Relaxed structures: P21/c Pt5Se4(001) on Pm-3n Nb3Au(110)

4 cells of Pt5Se4(001) on 3 of Nb3Au(110), with [010] along [1-11]; the film is strained by −2.8% and −3.5% in the plane and +3.5% along its normal. The learned potential PET-MAD placed the film on the substrate, for up to three pairs of terminations. DFT then relaxed up to 6 Å on each side of the interface, with the rest of the substrate held and the rest of the film rigid, and the same atoms of each slab alone.

The interface (24 Au, 72 Nb, 60 Pt and 48 Se atoms), relaxed in r2SCAN+rVV10:
204
Lattice="5.2034 7.3587 0 -10.4067 7.3587 0 0 0 43.2" pbc="T T F"
Nb 0.01 2.635 6.747
Nb -7.797 8.391 6.748
Nb -2.594 8.391 6.748
Nb 2.609 8.391 6.748
Nb -5.193 9.994 6.747
Nb 0.01 9.994 6.747
Au -2.597 3.74 7.412
Au 2.607 3.74 7.412
Au -5.199 7.292 7.414
Au 0.005 7.292 7.414
Au -2.597 11.098 7.412
Au -5.199 14.651 7.414
Nb -5.199 4.543 8.323
Nb 0.004 4.543 8.323
Nb -7.803 6.494 8.321
Nb -2.599 6.494 8.321
Nb 2.604 6.494 8.321
Nb -5.199 11.902 8.323
Nb -1.295 1.84 9.262
Nb -9.101 9.198 9.264
Nb -6.498 9.198 9.262
Nb -3.898 9.198 9.264
Nb -1.295 9.198 9.262
Nb 1.306 9.198 9.264
Nb -2.597 4.645 10.112
Nb 2.606 4.645 10.112
Nb -5.202 6.391 10.117
Nb 0.001 6.391 10.117
Nb -2.597 12.004 10.112
Nb -5.202 13.75 10.117
Au -5.2 3.677 11.075
Au 0.004 3.677 11.075
Au -7.804 7.359 11.074
Au -2.601 7.359 11.074
Au 2.602 7.359 11.074
Au -5.2 11.035 11.075
Nb 0 0.92 11.983
Nb -2.602 2.759 11.983
Nb -5.203 8.278 11.983
Nb 0 8.278 11.983
Nb -7.805 10.118 11.983
Nb -2.602 10.118 11.983
Nb -6.504 5.519 12.903
Nb -3.902 5.519 12.903
Nb -1.301 5.519 12.903
Nb 1.301 5.519 12.903
Nb 3.903 5.519 12.903
Nb -3.903 12.878 12.903
Nb 0 2.76 13.823
Nb -7.805 8.278 13.823
Nb -2.602 8.278 13.823
Nb 2.602 8.278 13.823
Nb -5.203 10.118 13.823
Nb 0 10.118 13.823
Au 0 0 14.743
Au -2.602 3.679 14.743
Au 2.602 3.679 14.743
Au -5.203 7.359 14.743
Au 0 7.359 14.743
Au -2.602 11.038 14.743
Nb -0.011 4.629 15.624
Nb -5.212 4.641 15.665
Nb -7.793 6.426 15.702
Nb -2.616 6.426 15.716
Nb 2.596 6.433 15.656
Nb -5.206 11.941 15.673
Nb -6.511 9.176 16.545
Nb -1.293 1.841 16.595
Nb -9.098 9.184 16.637
Nb -3.863 9.152 16.593
Nb -1.312 9.167 16.586
Nb 1.258 9.244 16.606
Nb -2.616 4.511 17.513
Nb 2.606 4.614 17.543
Nb -5.223 6.474 17.506
Nb 0.033 6.451 17.489
Nb -2.658 11.918 17.515
Nb -5.182 13.804 17.53
Au -0.02 3.79 18.31
Au -5.28 3.79 18.351
Au -2.536 7.205 18.433
Au 2.563 7.441 18.399
Au -5.221 10.915 18.439
Au -7.773 7.307 18.488
Nb -0.018 1.036 19.334
Nb -5.039 8.306 19.259
Nb -0.061 8.384 19.327
Nb -7.903 9.989 19.252
Nb -2.676 2.78 19.445
Nb -2.506 9.989 19.37
Nb 3.862 5.49 19.913
Nb -3.938 12.698 20.107
Nb -3.94 5.502 20.243
Nb 1.251 5.695 20.314
Nb -1.309 5.321 20.409
Nb -6.511 5.733 20.487
Pt -0.019 10.542 21.04
Se 0.257 3.078 21.102
Pt -2.646 7.734 21.254
Pt -7.773 11.048 21.627
Se -5.05 7.729 21.714
Se -2.434 11.046 21.718
Pt -5.227 14.613 21.663
Se 2.777 7.292 21.843
Se -0.256 7.632 21.772
Se -2.866 3.574 21.894
Se -8.056 7.403 22.005
Se -5.423 11.324 22.127
Pt -2.667 5.618 23.241
Pt -5.278 5.729 23.173
Pt -0.071 5.68 23.174
Pt -0.038 1.918 23.395
Pt -2.64 9.271 23.477
Pt -0.046 9.287 23.521
Pt -2.659 1.897 23.648
Pt -7.901 5.617 23.645
Pt 2.528 5.562 23.598
Pt -7.854 9.284 23.625
Pt -5.258 9.332 23.649
Pt -5.295 13.045 23.818
Se -5.058 3.898 24.911
Se -0.312 3.901 24.854
Se -2.438 7.37 24.952
Se -5.485 7.397 25.125
Se 0.171 0.261 25.197
Se 2.287 7.406 25.188
Se -7.659 11.1 25.177
Se -2.881 11.064 25.184
Pt -2.678 3.858 25.381
Pt -0.082 7.409 25.416
Pt -7.863 7.446 25.547
Pt -5.272 11.104 25.582
Pt 1.237 3.765 27.203
Pt -3.966 7.444 27.203
Pt 3.839 7.444 27.203
Pt -1.364 11.124 27.203
Se -2.167 2.321 27.529
Se -7.37 6 27.529
Se 0.434 6 27.529
Se -4.769 9.68 27.529
Se -3.176 5.213 27.581
Se -8.38 8.892 27.581
Se -0.575 8.892 27.581
Se -5.778 12.572 27.581
Pt -0.49 3.173 29.128
Pt -5.693 6.852 29.128
Pt 2.112 6.852 29.128
Pt -3.092 10.531 29.128
Pt 0.364 0.724 29.157
Pt -4.839 4.403 29.157
Pt 2.966 4.403 29.157
Pt -1.386 5.633 29.191
Pt -2.237 8.082 29.157
Pt -6.589 9.312 29.191
Pt 1.216 9.312 29.191
Pt -3.988 12.991 29.191
Se 1.304 3.596 30.732
Se -3.899 7.276 30.732
Se 3.906 7.276 30.732
Se -1.298 10.955 30.732
Se -2.311 2.805 30.793
Se -7.514 6.484 30.793
Se 0.291 6.484 30.793
Se -4.912 10.163 30.793
Pt -3.114 5.041 31.116
Pt -8.318 8.72 31.116
Pt -0.512 8.72 31.116
Pt -5.716 12.4 31.116
Pt -1.817 1.371 32.861
Pt -7.02 5.05 32.861
Pt 0.785 5.05 32.861
Pt -4.419 8.73 32.861
Se 0.563 1.346 33.201
Se -4.641 5.026 33.201
Se -1.586 5.008 33.203
Se 3.164 5.026 33.201
Se -6.789 8.687 33.203
Se -2.039 8.705 33.201
Se 1.016 8.687 33.203
Se -4.187 12.366 33.203
Pt -4.436 3.143 34.806
Pt -1.821 3.166 34.835
Pt 0.78 3.255 34.76
Pt -9.64 6.822 34.806
Pt -7.024 6.846 34.835
Pt -1.835 6.822 34.806
Pt 0.781 6.846 34.835
Pt -4.423 6.934 34.76
Pt 3.382 6.934 34.76
Pt -7.038 10.501 34.806
Pt -4.422 10.525 34.835
Pt -1.822 10.614 34.76
Se -1.621 1.327 36.451
Se -6.825 5.007 36.451
Se -2.05 5.038 36.519
Se 0.98 5.007 36.451
Se -7.253 8.718 36.519
Se -4.223 8.686 36.451
Se 0.551 8.718 36.519
Se -4.652 12.397 36.519
Pt 0.772 1.36 36.554
Pt -4.431 5.039 36.554
Pt 3.374 5.039 36.554
Pt -1.829 8.718 36.554

The strained slab of P21/c Pt5Se4(001) alone (60 Pt and 48 Se atoms), relaxed in r2SCAN+rVV10:
108
Lattice="5.2034 7.3587 0 -10.4067 7.3587 0 0 0 28" pbc="T T F"
Pt -0.041 0.052 6.588
Pt -5.245 3.731 6.588
Pt 2.56 3.731 6.588
Pt -2.643 7.41 6.588
Se 0.185 3.691 6.658
Se -5.019 7.37 6.658
Se 2.786 7.37 6.658
Se -2.417 11.05 6.658
Se -2.864 3.736 6.763
Se -8.067 7.415 6.763
Se -0.262 7.415 6.763
Se -5.466 11.095 6.763
Pt -2.655 1.888 8.354
Pt -0.037 1.906 8.374
Pt -2.654 5.518 8.408
Pt -7.858 5.567 8.354
Pt -5.24 5.586 8.374
Pt -0.053 5.567 8.354
Pt 2.564 5.586 8.374
Pt -7.857 9.198 8.408
Pt -5.256 9.247 8.354
Pt -0.052 9.198 8.408
Pt -2.639 9.265 8.374
Pt -5.256 12.877 8.408
Se -5.03 3.719 9.965
Se -0.286 3.72 9.962
Se -10.233 7.398 9.965
Se -5.49 7.4 9.962
Se -2.428 7.398 9.965
Se 2.315 7.4 9.962
Se -7.631 11.078 9.965
Se -2.888 11.079 9.962
Pt -2.653 3.692 10.311
Pt -7.857 7.372 10.311
Pt -0.052 7.372 10.311
Pt -5.255 11.051 10.311
Pt 1.243 3.71 12.045
Pt -3.961 7.389 12.045
Pt 3.844 7.389 12.045
Pt -1.359 11.069 12.045
Se -2.162 2.266 12.371
Se -3.171 5.158 12.423
Se -7.365 5.945 12.371
Se 0.44 5.945 12.371
Se -8.375 8.837 12.423
Se -0.57 8.837 12.423
Se -4.764 9.625 12.371
Se -5.773 12.517 12.423
Pt 0.369 0.669 13.999
Pt -0.485 3.118 13.97
Pt -4.834 4.348 13.999
Pt 2.971 4.348 13.999
Pt -1.381 5.578 14.033
Pt -5.688 6.797 13.97
Pt 2.117 6.797 13.97
Pt -2.232 8.027 13.999
Pt -6.584 9.257 14.033
Pt 1.221 9.257 14.033
Pt -3.087 10.476 13.97
Pt -3.982 12.936 14.033
Se -2.305 2.75 15.634
Se 1.309 3.541 15.574
Se -7.509 6.429 15.634
Se 0.296 6.429 15.634
Se -3.894 7.221 15.574
Se 3.911 7.221 15.574
Se -4.907 10.108 15.634
Se -1.292 10.9 15.574
Pt -3.109 4.986 15.958
Pt -8.312 8.665 15.958
Pt -0.507 8.665 15.958
Pt -5.711 12.345 15.958
Pt -1.812 1.316 17.702
Pt -7.015 4.995 17.702
Pt 0.79 4.995 17.702
Pt -4.413 8.675 17.702
Se 0.568 1.291 18.043
Se -4.636 4.97 18.043
Se -1.581 4.952 18.044
Se 3.169 4.97 18.043
Se -6.784 8.632 18.044
Se -2.034 8.65 18.043
Se 1.021 8.632 18.044
Se -4.182 12.311 18.044
Pt 0.785 3.2 19.602
Pt -1.829 6.767 19.648
Pt -4.418 6.879 19.602
Pt 3.387 6.879 19.602
Pt -7.033 10.446 19.648
Pt 0.772 10.446 19.648
Pt -1.817 10.559 19.602
Pt -4.431 14.126 19.648
Pt -1.815 3.111 19.677
Pt -7.019 6.79 19.677
Pt 0.786 6.79 19.677
Pt -4.417 10.47 19.677
Se -1.616 1.272 21.293
Se -6.819 4.952 21.293
Se 0.986 4.952 21.293
Se -4.218 8.631 21.293
Pt 0.778 1.305 21.396
Pt -4.426 4.984 21.396
Se -2.045 4.983 21.36
Pt 3.379 4.984 21.396
Se -7.248 8.662 21.36
Pt -1.824 8.663 21.396
Se 0.557 8.662 21.36
Se -4.647 12.342 21.36

The interface (24 Au, 72 Nb, 60 Pt and 48 Se atoms), relaxed in r2SCAN+rVV10:
204
Lattice="5.2034 7.3587 0 -10.4067 7.3587 0 0 0 44.8" pbc="T T F"
Au -5.206 7.283 7.175
Au -0.003 7.283 7.175
Au -5.206 14.642 7.175
Nb -5.196 4.441 8.016
Nb 0.008 4.441 8.016
Nb -7.805 6.588 7.975
Nb -2.602 6.588 7.975
Nb 2.601 6.588 7.975
Nb -5.196 11.8 8.016
Nb -1.3 1.847 8.942
Nb 1.297 1.841 8.944
Nb -6.503 9.205 8.942
Nb -3.906 9.199 8.944
Nb -1.3 9.205 8.942
Nb 1.298 9.199 8.944
Nb -2.601 4.619 9.559
Nb 2.602 4.619 9.559
Nb -2.601 11.978 9.559
Nb -5.205 6.332 9.737
Nb -0.002 6.332 9.737
Nb -5.205 13.69 9.737
Au -5.203 3.682 10.734
Au 0 3.682 10.734
Au -7.806 7.32 10.723
Au -2.603 7.32 10.723
Au 2.601 7.32 10.723
Au -5.203 11.04 10.734
Nb -2.604 2.794 11.542
Nb -7.807 10.152 11.542
Nb -2.604 10.152 11.542
Nb -0.002 0.894 11.574
Nb -5.205 8.252 11.574
Nb -0.002 8.252 11.574
Nb -6.504 5.519 12.518
Nb -3.902 5.519 12.518
Nb -1.301 5.519 12.518
Nb 1.301 5.519 12.518
Nb 3.903 5.519 12.518
Nb -3.903 12.878 12.518
Nb 0 2.76 13.438
Nb -7.805 8.278 13.438
Nb -2.602 8.278 13.438
Nb 2.602 8.278 13.438
Nb -5.203 10.118 13.438
Nb 0 10.118 13.438
Au 0 0 14.358
Au -2.602 3.679 14.358
Au 2.602 3.679 14.358
Au -5.203 7.359 14.358
Au 0 7.359 14.358
Au -2.602 11.038 14.358
Nb -5.203 4.599 15.278
Nb 0 4.599 15.278
Nb -7.805 6.439 15.278
Nb -2.602 6.439 15.278
Nb 2.602 6.439 15.278
Nb -5.203 11.958 15.278
Nb -1.302 1.839 16.152
Nb 1.295 1.878 16.234
Nb -6.506 9.211 16.211
Nb -3.888 9.195 16.167
Nb -1.296 9.225 16.16
Nb 1.304 9.215 16.208
Nb -2.622 4.598 17.116
Nb 2.632 4.617 17.133
Nb 0.033 6.474 17.14
Nb -5.242 6.45 17.155
Nb -2.591 12.015 17.156
Nb -5.164 13.855 17.162
Au -0.07 3.724 18.009
Au -2.539 7.305 17.954
Au 2.625 7.387 17.992
Au -5.163 11.063 18.034
Au -7.822 7.391 18.072
Au -0.016 11.004 18.104
Nb -2.608 10.001 18.808
Nb -2.563 2.708 18.87
Nb -7.857 10.074 18.942
Nb -5.179 8.286 18.973
Nb -0.028 0.951 19.057
Nb -0.026 8.31 19.103
Nb -3.844 5.54 19.742
Nb 1.337 5.49 19.742
Nb -6.434 12.93 19.824
Nb -6.487 5.62 19.865
Nb -3.91 13.024 19.973
Nb -1.135 5.712 20.124
Nb 0.032 2.888 20.745
Nb -2.709 8.098 20.675
Nb 2.353 8.116 20.749
Nb -5.339 10.079 20.671
Nb -7.7 8.204 20.876
Nb -0.062 10.003 20.955
Au -2.707 10.952 21.268
Au -2.614 3.679 21.372
Au 2.642 3.737 21.59
Se -4.65 5.768 22.207
Se 3.275 6.213 22.331
Pt 0.86 5.643 22.521
Pt -7.063 5.766 22.566
Pt -4.032 9.088 22.846
Pt -1.463 1.743 22.882
Se 0.938 1.708 22.92
Se -1.612 9.129 23.021
Se -1.458 5.545 23.076
Se -6.407 9.018 23.113
Se 1.315 9.085 23.137
Se -4.173 12.824 23.162
Pt 1.098 3.686 24.506
Pt -1.522 11.142 24.571
Pt -4.1 3.604 24.717
Pt -1.511 3.657 24.73
Pt -4.13 7.236 24.66
Pt 1.077 7.251 24.722
Pt 3.678 7.281 24.736
Pt -6.691 10.92 24.671
Pt -9.324 7.293 24.786
Pt -6.71 7.266 24.771
Pt -1.509 7.328 24.784
Pt -4.112 10.966 24.777
Se 0.851 5.416 26.221
Se -6.495 12.747 26.241
Se -1.726 1.77 26.271
Se 1.325 1.885 26.27
Se -3.884 5.425 26.254
Se -6.959 5.452 26.286
Se -4.327 9.067 26.269
Se -1.273 9.243 26.301
Pt -1.513 5.473 26.657
Pt -6.701 9.144 26.663
Pt 1.104 9.136 26.655
Pt -4.128 12.813 26.678
Pt -0.215 1.8 28.357
Pt -5.418 5.48 28.357
Pt 2.387 5.48 28.357
Pt -2.817 9.159 28.357
Se -1.004 4.032 28.735
Se -2.014 6.924 28.683
Se -6.208 7.711 28.735
Se 1.597 7.711 28.735
Se -7.217 10.603 28.683
Se 0.588 10.603 28.683
Se -3.606 11.39 28.735
Se -4.615 14.282 28.683
Pt 1.512 2.393 30.282
Pt -2.795 3.612 30.345
Pt 0.658 4.842 30.311
Pt -3.691 6.072 30.282
Pt 4.114 6.072 30.282
Pt -7.998 7.291 30.345
Pt -0.193 7.291 30.345
Pt -4.545 8.521 30.311
Pt 3.26 8.521 30.311
Pt -1.089 9.751 30.282
Pt -5.397 10.971 30.345
Pt -1.943 12.2 30.311
Se -0.282 1.969 31.886
Se -5.485 5.648 31.886
Se 2.32 5.648 31.886
Se -1.87 6.44 31.947
Se -2.883 9.328 31.886
Se -7.074 10.119 31.947
Se 0.731 10.119 31.947
Se -4.472 13.799 31.947
Pt -1.067 4.204 32.27
Pt -6.27 7.883 32.27
Pt 1.535 7.883 32.27
Pt -3.668 11.562 32.27
Pt 0.238 0.515 34.015
Pt -4.966 4.194 34.015
Pt 2.839 4.194 34.015
Pt -2.364 7.874 34.015
Se -2.595 4.237 34.357
Se 0.46 4.219 34.356
Se -7.798 7.916 34.357
Se -4.744 7.899 34.356
Se 0.007 7.916 34.357
Se 3.062 7.899 34.356
Se -5.197 11.596 34.357
Se -2.142 11.578 34.356
Pt 0.242 2.31 35.914
Pt -4.961 5.99 35.914
Pt 2.844 5.99 35.914
Pt -2.359 9.669 35.914
Pt -2.346 2.423 35.96
Pt -7.549 6.102 35.96
Pt -2.36 6.078 35.989
Pt 0.256 6.102 35.96
Pt -7.564 9.758 35.989
Pt -4.948 9.781 35.96
Pt 0.241 9.758 35.989
Pt -4.962 13.437 35.989
Se 0.042 0.559 37.605
Se -5.161 4.238 37.605
Se 2.644 4.238 37.605
Se -2.56 7.917 37.605
Se -2.131 4.206 37.673
Pt 0.25 4.206 37.708
Se -7.334 7.886 37.673
Pt -4.953 7.885 37.708
Se 0.471 7.886 37.673
Pt 2.852 7.885 37.708
Se -4.732 11.565 37.673
Pt -2.352 11.564 37.708

The interface (24 Au, 72 Nb, 60 Pt and 48 Se atoms), relaxed in r2SCAN+rVV10:
204
Lattice="5.2034 7.3587 0 -10.4067 7.3587 0 0 0 43.2" pbc="T T F"
Nb -1.297 1.834 6.537
Nb -9.095 9.195 6.537
Nb -6.501 9.193 6.537
Nb -3.892 9.195 6.537
Nb -1.297 9.193 6.537
Nb 1.312 9.195 6.537
Nb -2.59 4.609 7.295
Nb 2.613 4.609 7.295
Nb -5.198 6.423 7.293
Nb 0.006 6.423 7.293
Nb -2.59 11.968 7.295
Nb -5.198 13.782 7.293
Au -5.193 3.734 8.032
Au 0.01 3.734 8.032
Au -7.801 7.295 8.035
Au -2.598 7.295 8.035
Au 2.606 7.295 8.035
Au -5.193 11.092 8.032
Nb 0.005 0.901 8.997
Nb -2.593 2.776 8.997
Nb -5.198 8.259 8.997
Nb 0.005 8.259 8.997
Nb -7.796 10.134 8.997
Nb -2.593 10.134 8.997
Nb -6.498 5.516 9.932
Nb -3.898 5.517 9.935
Nb -1.294 5.516 9.932
Nb 1.305 5.517 9.935
Nb -6.498 12.875 9.932
Nb -3.898 12.876 9.935
Nb 0.001 2.775 10.803
Nb -7.805 8.264 10.802
Nb -2.602 8.264 10.802
Nb 2.601 8.264 10.802
Nb -5.203 10.134 10.803
Nb 0.001 10.134 10.803
Au 0 0 11.758
Au -2.602 3.679 11.758
Au 2.602 3.679 11.758
Au -5.203 7.359 11.758
Au 0 7.359 11.758
Au -2.602 11.038 11.758
Nb -5.203 4.599 12.678
Nb 0 4.599 12.678
Nb -7.805 6.439 12.678
Nb -2.602 6.439 12.678
Nb 2.602 6.439 12.678
Nb -5.203 11.958 12.678
Nb -1.301 1.84 13.598
Nb 1.301 1.84 13.598
Nb -6.504 9.198 13.598
Nb -3.902 9.198 13.598
Nb -1.301 9.198 13.598
Nb 1.301 9.198 13.598
Nb -2.602 4.599 14.517
Nb 2.602 4.599 14.517
Nb -5.203 6.439 14.517
Nb 0 6.439 14.517
Nb -2.602 11.958 14.517
Nb -5.203 13.797 14.517
Au 0.015 3.63 15.418
Au -7.797 7.339 15.436
Au -2.621 7.415 15.413
Au -5.21 11.056 15.437
Au -5.213 3.729 15.477
Au 2.609 7.308 15.477
Nb -2.594 2.649 16.308
Nb -0.014 8.391 16.318
Nb 0.02 0.922 16.386
Nb -5.225 8.338 16.416
Nb -7.787 10.052 16.416
Nb -2.629 10.13 16.405
Nb -1.309 5.523 17.107
Nb 1.297 5.451 17.244
Nb -3.923 5.595 17.244
Nb -3.911 12.882 17.326
Nb -6.489 5.575 17.366
Nb -6.538 12.81 17.361
Nb -0.007 2.733 18.163
Nb -7.809 8.191 18.212
Nb -2.61 8.294 18.15
Nb 2.599 8.287 18.21
Nb -0.021 10.137 18.222
Nb -5.233 10.218 18.225
Au -2.651 3.669 18.916
Au 0.026 7.393 18.92
Au 5.135 7.325 19.103
Au -5.174 7.514 19.12
Au -7.854 10.875 19.127
Au -2.573 11.074 19.114
Nb -0.212 4.655 19.785
Nb -2.395 6.407 19.817
Nb -5.003 4.848 19.929
Nb 2.414 6.19 19.875
Nb -7.831 6.38 20.103
Nb -5.263 12.049 20.151
Pt 1.365 3.732 21.745
Pt 3.964 7.309 21.737
Pt -1.367 11.062 21.742
Pt -3.981 7.28 21.763
Se -1.067 3.641 22.004
Se -6.327 7.336 21.991
Se 1.523 7.346 21.984
Se -3.72 10.955 21.966
Se -4.151 3.712 22.132
Se -9.309 7.374 22.111
Se -1.56 7.373 22.13
Se -6.71 11.109 22.149
Pt -1.308 1.792 23.669
Pt 1.274 1.856 23.718
Pt -6.546 5.511 23.675
Pt -1.355 5.509 23.734
Pt 1.283 5.524 23.674
Pt -3.931 9.143 23.673
Pt -6.546 9.21 23.72
Pt -1.348 9.213 23.728
Pt 1.258 9.204 23.72
Pt -3.957 12.867 23.714
Pt -3.965 5.503 23.765
Pt 3.861 5.539 23.779
Se -1.577 3.651 25.316
Se 1.485 3.684 25.28
Se -6.779 7.335 25.291
Se 1.026 7.341 25.301
Se -3.715 7.359 25.303
Se 4.089 7.389 25.31
Se -4.176 11.004 25.31
Se -1.119 11.036 25.288
Pt -9.145 7.341 25.637
Pt -1.346 7.342 25.648
Pt -3.951 3.66 25.658
Pt -6.546 11.029 25.657
Pt -0.048 3.67 27.382
Pt -5.251 7.35 27.382
Pt 2.554 7.35 27.382
Pt -2.649 11.029 27.382
Se -0.851 5.906 27.708
Se -6.054 9.585 27.708
Se 1.751 9.585 27.708
Se -3.452 13.265 27.708
Se 0.742 1.439 27.76
Se -4.462 5.119 27.76
Se 3.343 5.119 27.76
Se -1.86 8.798 27.76
Pt -1.775 3.078 29.307
Pt 1.681 4.309 29.336
Pt -6.979 6.758 29.307
Pt 0.826 6.758 29.307
Pt -3.523 7.988 29.336
Pt 4.282 7.988 29.336
Pt -4.377 10.437 29.307
Pt -0.921 11.667 29.336
Pt -2.671 5.538 29.37
Pt -7.874 9.217 29.37
Pt -0.07 9.217 29.37
Pt -5.273 12.897 29.37
Se 0.019 3.502 30.911
Se -5.184 7.181 30.911
Se 2.621 7.181 30.911
Se -2.583 10.861 30.911
Se -3.596 2.71 30.972
Se -8.799 6.389 30.972
Se -0.994 6.389 30.972
Se -6.197 10.069 30.972
Pt 0.804 1.267 31.295
Pt -4.399 4.946 31.295
Pt 3.406 4.946 31.295
Pt -1.798 8.626 31.295
Pt -0.501 4.956 33.039
Pt -5.704 8.635 33.039
Pt 2.101 8.635 33.039
Pt -3.102 12.314 33.039
Se -0.723 1.252 33.38
Se -5.926 4.931 33.38
Se -2.871 4.913 33.382
Se 1.879 4.931 33.38
Se -8.074 8.592 33.382
Se -3.324 8.61 33.38
Se -0.269 8.592 33.382
Se -5.473 12.272 33.382
Pt -0.505 3.16 34.939
Pt -5.709 6.84 34.939
Pt 2.096 6.84 34.939
Pt -3.107 10.519 34.939
Pt 2.083 3.048 34.985
Pt -3.106 3.072 35.014
Pt -3.12 6.727 34.985
Pt 4.685 6.727 34.985
Pt -8.309 6.751 35.014
Pt -0.504 6.751 35.014
Pt -5.707 10.43 35.014
Pt -0.518 10.407 34.985
Se -0.305 4.912 36.63
Se -5.508 8.592 36.63
Se 2.297 8.592 36.63
Se -2.906 12.271 36.63
Pt -0.513 1.265 36.733
Pt -5.716 4.944 36.733
Se -3.335 4.944 36.697
Pt 2.089 4.944 36.733
Se -8.539 8.623 36.697
Pt -3.114 8.624 36.733
Se -0.734 8.623 36.697
Se -5.937 12.302 36.697
